Relaxed crystal structures

NaCaPuF6 (P3), relaxed in r2SCAN:
{"group": "P3", "cell": {"a": 6.034, "c": 3.7}, "sites": [["Na", "1a", 0, 0, 0], ["Ca", "1b", "1/3", "2/3", 0.2403], ["Pu", "1c", "2/3", "1/3", 0.7249], ["F", "3d", 0.0836, 0.6979, 0.7362], ["F", "3d", 0.3899, 0.0828, 0.2273]]}

NaPuF4 (P3), relaxed in r2SCAN:
{"group": "P3", "cell": {"a": 6.085, "c": 7.506}, "sites": [["Na", "1a", 0, 0, 0.16], ["Na", "1a", 0, 0, 0.6522], ["Na", "1b", "1/3", "2/3", 0.2711], ["Pu", "1b", "1/3", "2/3", 0.7679], ["Pu", "1c", "2/3", "1/3", 0.0161], ["Pu", "1c", "2/3", "1/3", 0.5014], ["F", "3d", 0.3938, 0.0896, 0.2597], ["F", "3d", 0.3942, 0.0883, 0.7601], ["F", "3d", 0.0763, 0.7021, 1.0006], ["F", "3d", 0.0783, 0.6994, 0.5288]]}

Na2PuF6 (P-3), relaxed in r2SCAN:
{"group": "P-3", "cell": {"a": 6.061, "c": 7.116}, "sites": [["Na", "2c", 0, 0, 0.2474], ["Na", "2d", "1/3", "2/3", 0.1176], ["Pu", "2d", "1/3", "2/3", 0.6347], ["F", "6g", 0.3873, 0.0899, 0.1509], ["F", "6g", 0.3884, 0.0781, 0.6081]]}

NaPuF4 (P-6), relaxed in r2SCAN:
{"group": "P-6", "cell": {"a": 6.134, "c": 7.4}, "sites": [["Na", "2g", 0, 0, 0.1988], ["Na", "1c", "1/3", "2/3", 0], ["Pu", "1d", "1/3", "2/3", 0.5], ["Pu", "2i", "2/3", "1/3", 0.2441], ["F", "3j", 0.3712, 0.104, 0], ["F", "3k", 0.3965, 0.0877, 0.5], ["F", "6l", 0.079, 0.6871, 0.2575]]}

Na2PuF6 (P3), relaxed in r2SCAN:
{"group": "P3", "cell": {"a": 5.918, "c": 3.68}, "sites": [["Na", "1a", 0, 0, 0.9], ["Na", "1b", "1/3", "2/3", -0.0284], ["Pu", "1c", "2/3", "1/3", 0.4662], ["F", "3d", 0.0421, 0.705, 0.4739], ["F", "3d", 0.4157, 0.085, -0.0362]]}

NaCaF3 (Im-3), relaxed in r2SCAN:
{"group": "Im-3", "cell": {"a": 8.423}, "sites": [["Na", "2a", 0, 0, 0], ["Na", "6b", 0, 0.5, 0.5], ["Ca", "8c", 0.25, 0.25, 0.25], ["F", "24g", 0, 0.3026, 0.1785]]}

Na3Pu2F12 (P1), relaxed in r2SCAN:
{"group": "P1", "cell": {"a": 6.034, "b": 6.045, "c": 7.012, "alpha": 89.34, "beta": 89.31, "gamma": 60.1}, "sites": [["Na", "1a", 0, 0, 0], ["Na", "1a", 0.0039, 0.0018, 0.5515], ["Na", "1a", 0.331, 0.3254, 0.8309], ["Pu", "1a", 0.3352, 0.3476, 0.3174], ["Pu", "1a", 0.6634, 0.6726, 0.6008], ["F", "1a", 0.0841, 0.3284, 0.5553], ["F", "1a", 0.1108, 0.2798, 0.1259], ["F", "1a", 0.2906, 0.5943, 0.0892], ["F", "1a", 0.328, 0.5834, 0.5761], ["F", "1a", 0.344, 0.9214, 0.787], ["F", "1a", 0.3794, 0.921, 0.3669], ["F", "1a", 0.5875, 0.0914, 0.5597], ["F", "1a", 0.6041, 0.1022, 0.118], ["F", "1a", 0.6845, 0.3875, 0.3554], ["F", "1a", 0.7461, 0.3461, 0.7859], ["F", "1a", 0.9067, 0.7462, 0.7859], ["F", "1a", 0.9489, 0.7042, 0.3597]]}

Na2PuF6 (P-3), relaxed in HSE06:
{"group": "P-3", "cell": {"a": 6.096, "c": 7.216}, "sites": [["Na", "2c", 0, 0, 0.2494], ["Na", "2d", "1/3", "2/3", 0.1143], ["Pu", "2d", "1/3", "2/3", 0.6312], ["F", "6g", 0.389, 0.0945, 0.157], ["F", "6g", 0.3901, 0.076, 0.6053]]}

Na2PuF6 (P-3), relaxed in r2SCAN:
{"group": "P-3", "cell": {"a": 6.035, "c": 7.102}, "sites": [["Na", "1a", 0, 0, 0], ["Na", "1b", 0, 0, 0.5], ["Na", "2d", "1/3", "2/3", 0.1279], ["Pu", "2d", "1/3", "2/3", 0.6415], ["F", "6g", 0.3791, 0.0902, 0.1485], ["F", "6g", 0.3923, 0.0806, 0.6066]]}

Na2PuF6 (Immm), relaxed in r2SCAN:
{"group": "Immm", "cell": {"a": 3.948, "b": 11.197, "c": 5.519}, "sites": [["Pu", "2a", 0, 0, 0], ["Na", "4g", 0, 0.3292, 0], ["F", "4j", 0.5, 0, 0.2264], ["F", "8l", 0, 0.1535, 0.2469]]}
